Relaxed surfaces of SrNbCN (P4/nmm)

Miller indices refer to the conventional cell with roughly a = 4.0 Å, c = 7.7 Å. A slab's termination, or an adsorbate's site, needn't be the most stable one. Unless it was free, the lattice is the bulk crystal's, which may come from another functional.

A (001) slab with N2Sr4 beyond the crystal's formula (4 C, 6 N, 4 Nb and 8 Sr atoms), relaxed in r2SCAN:
22
Lattice="4.0661 0 0 0 8.1321 0 0 0 25.8392" pbc="T T F"
Sr 1.017 2.647 7.74
Sr 1.017 7.513 7.742
N 3.05 1.011 7.882
Sr 3.05 1.01 10.321
N 1.017 3.108 10.318
Sr 3.05 5.087 10.294
N 1.017 7.06 10.337
Nb 1.017 3.061 12.215
Nb 1.017 7.104 12.235
C 1.017 1.022 12.9
C 3.05 3.056 12.908
C 1.017 5.076 12.932
C 3.05 7.11 12.939
Nb 3.05 1.028 13.604
Nb 3.05 5.071 13.624
N 3.05 1.072 15.503
Sr 1.017 3.045 15.545
N 3.05 5.024 15.521
Sr 1.017 7.122 15.518
N 1.017 7.121 17.958
Sr 3.05 0.62 18.097
Sr 3.05 5.485 18.099

A (001) slab with Sr2 beyond the crystal's formula (4 C, 4 N, 4 Nb and 6 Sr atoms), relaxed in r2SCAN:
18
Lattice="4.0661 0 0 0 4.0661 0 0 0 33.5025" pbc="T T F"
Sr 1.017 1.017 7.72
N 1.017 1.017 10.243
Sr 3.05 3.05 10.295
Nb 1.017 1.017 12.169
C 3.05 1.017 12.835
C 1.017 3.05 12.835
Nb 3.05 3.05 13.534
N 3.05 3.05 15.435
Sr 1.017 1.017 15.509
Sr 3.05 3.05 17.994
N 1.017 1.017 18.068
Nb 1.017 1.017 19.968
C 3.05 1.017 20.667
C 1.017 3.05 20.667
Nb 3.05 3.05 21.333
Sr 1.017 1.017 23.208
N 3.05 3.05 23.259
Sr 3.05 3.05 25.783

A (001) slab (4 C, 4 N, 4 Nb and 4 Sr atoms), relaxed in r2SCAN:
16
Lattice="4.0661 0 0 0 4.0661 0 0 0 28.5216" pbc="T T F"
Sr 3.05 3.05 7.725
N 1.017 1.017 7.782
Nb 1.017 1.017 9.665
C 3.05 1.017 10.356
C 1.017 3.05 10.356
Nb 3.05 3.05 11.049
N 3.05 3.05 12.946
Sr 1.017 1.017 13.012
Sr 3.05 3.05 15.51
N 1.017 1.017 15.575
Nb 1.017 1.017 17.473
C 3.05 1.017 18.166
C 1.017 3.05 18.166
Nb 3.05 3.05 18.856
N 3.05 3.05 20.739
Sr 1.017 1.017 20.796
